Relaxed surfaces of TiZr4C5 (C2/m)

Miller indices refer to the conventional cell with roughly a = 10.9 Å, b = 3.3 Å, c = 8.0 Å, beta = 119.5°. A slab's termination, or an adsorbate's site, needn't be the most stable one. Unless it was free, the lattice is the bulk crystal's, which may come from another functional.

A (31-2) slab (25 C, 5 Ti and 20 Zr atoms), relaxed in r2SCAN:
50
Lattice="7.3426 0 0 0.0013 7.3442 0 0 0 24.3879" pbc="T T F"
C 3.672 3.677 7.529
C 2.146 0.71 7.567
Zr 4.428 1.44 7.604
C 6.621 2.137 7.562
Zr 1.45 2.91 7.588
Zr 5.881 4.446 7.607
C 0.709 5.212 7.575
Zr 2.918 5.893 7.626
C 5.198 6.628 7.653
Ti 7.321 7.33 7.771
C 4.41 1.419 9.846
C 1.465 2.939 9.841
C 5.858 4.456 9.849
C 7.293 7.327 9.842
Zr 2.208 0.716 9.892
Zr 6.597 2.195 9.878
Zr 3.672 3.69 9.876
Zr 0.736 5.15 9.9
C 2.98 5.888 9.893
Ti 5.124 6.604 9.883
C 5.083 6.592 12.146
C 2.207 0.677 12.197
Zr 4.392 1.449 12.181
C 6.601 2.202 12.194
Zr 1.467 2.955 12.207
C 3.653 3.727 12.191
Zr 5.865 4.429 12.186
C 0.778 5.157 12.242
Ti 2.93 5.874 12.194
Zr 7.338 7.32 12.201
Zr 2.188 0.714 14.512
C 4.394 1.465 14.547
Zr 6.605 2.21 14.51
C 1.449 2.986 14.542
Zr 3.651 3.688 14.496
C 5.91 4.421 14.546
Ti 0.737 5.145 14.505
C 2.881 5.861 14.495
Zr 5.125 6.598 14.488
C 0.003 7.292 14.539
Ti 5.883 4.418 16.617
C 0.663 5.121 16.735
Zr 4.41 1.494 16.8
C 6.581 2.268 16.826
Zr 1.431 2.964 16.784
C 3.714 3.694 16.821
Zr 2.943 5.855 16.762
C 5.152 6.536 16.813
Zr 7.323 7.303 16.781
C 2.187 0.727 16.859

A (101) slab (25 C, 5 Ti and 20 Zr atoms), relaxed in r2SCAN:
50
Lattice="3.2867 0 0 0 16.4064 0 0 0 24.4026" pbc="T T F"
C 0 3.297 7.547
C 0 16.373 7.538
Zr 1.643 1.634 7.609
Zr 1.643 4.964 7.624
C 0 6.606 7.621
Zr 1.643 8.253 7.622
C 0 9.94 7.597
C 0 13.014 7.601
Zr 1.643 14.702 7.607
Ti 1.643 11.48 7.763
C 1.643 4.998 9.842
C 1.643 8.142 9.843
Zr 0 0.014 9.905
C 1.643 1.654 9.891
Zr 0 3.295 9.889
Ti 0 6.571 9.858
Zr 0 9.83 9.893
C 1.643 11.476 9.857
Zr 0 13.121 9.915
C 1.643 14.763 9.864
C 0 6.549 12.125
C 0 0.079 12.212
Ti 1.643 1.643 12.201
C 0 3.208 12.19
Zr 1.643 4.907 12.16
Zr 1.643 8.184 12.16
C 0 9.847 12.201
Zr 1.643 11.509 12.243
Zr 1.643 14.786 12.242
C 0 13.144 12.277
C 1.643 1.633 14.511
Zr 0 3.273 14.497
C 1.643 4.93 14.538
Zr 0 6.572 14.487
C 1.643 8.217 14.545
Zr 0 9.863 14.51
Ti 0 13.122 14.544
Zr 0 16.399 14.513
C 1.643 11.551 14.559
C 1.643 14.695 14.561
Ti 1.643 8.213 16.639
Zr 1.643 1.652 16.793
Zr 1.643 4.991 16.795
C 0 6.679 16.801
C 0 9.753 16.806
Zr 1.643 11.44 16.781
C 0 13.087 16.781
Zr 1.643 14.729 16.779
C 0 3.32 16.865
C 0 16.396 16.855

A (201) slab (40 C, 8 Ti and 32 Zr atoms), relaxed in r2SCAN with the first 28 atoms held:
80
Lattice="6.5733 0 0 1.6433 11.7178 0 0 0 27.6493" pbc="T T F"
Zr 3.287 11.507 11.731
Zr 6.573 11.507 11.731
C 1.643 9.908 12.092
C 4.93 9.908 12.092
Zr 3.287 8.297 12.378
Zr 6.573 8.297 12.378
C 1.643 6.669 12.689
C 4.93 6.669 12.689
Zr 3.287 5.04 12.999
Zr 6.573 5.04 12.999
C 1.643 3.43 13.286
C 4.93 3.43 13.286
Zr 3.287 1.83 13.646
Zr 6.573 1.83 13.646
C 1.643 0.167 14.003
C 4.93 0.167 14.003
Ti 1.643 10.346 14.315
Ti 4.93 10.346 14.315
C 3.287 8.807 14.626
C 6.573 8.807 14.626
Zr 1.643 7.144 14.983
Zr 4.93 7.144 14.983
C 3.287 5.544 15.343
C 6.573 5.544 15.343
Zr 1.643 3.934 15.63
Zr 4.93 3.934 15.63
C 3.287 2.306 15.94
C 6.573 2.306 15.94
C 5.134 6.542 7.105
C 1.763 8.508 7.586
C 4.758 5.582 7.851
Ti 6.904 7.328 7.931
Ti 3.099 7.221 7.998
C 1.651 5.766 8.199
Zr 3.231 4.038 8.617
Zr 6.614 4.066 8.571
C 1.594 2.546 8.834
C 4.923 2.556 8.87
Zr 3.282 0.944 9.208
Zr 6.564 0.952 9.199
C 3.307 11.091 9.46
C 6.546 11.086 9.452
Zr 1.664 9.461 9.632
Zr 4.939 9.502 9.837
C 3.329 7.79 10.002
C 6.558 7.808 9.969
Zr 1.638 6.164 10.481
Zr 4.931 6.219 10.473
C 3.294 4.52 10.739
C 6.559 4.529 10.715
Ti 1.634 2.968 11.135
Ti 4.926 2.993 11.096
C 6.576 1.445 11.362
C 3.276 1.456 11.368
Zr 1.644 0.653 16.211
Zr 4.93 0.653 16.213
C 1.643 10.786 16.57
C 4.93 10.786 16.568
Zr 3.287 9.18 16.862
Zr 6.573 9.18 16.862
C 1.643 7.524 17.273
C 4.93 7.526 17.274
Ti 3.285 5.991 17.484
Ti 6.575 5.99 17.484
C 1.642 4.438 17.936
C 4.93 4.435 17.939
Zr 3.287 2.695 18.145
Zr 6.573 2.695 18.145
C 1.644 1.141 18.542
C 4.93 1.14 18.54
Zr 1.643 11.242 18.785
Zr 4.93 11.242 18.785
C 3.286 9.626 19.198
C 6.574 9.627 19.199
Zr 1.643 8.081 19.41
Zr 4.93 8.08 19.408
C 3.287 6.381 19.799
C 6.572 6.38 19.799
Zr 1.643 4.992 19.988
Zr 4.93 4.992 19.99
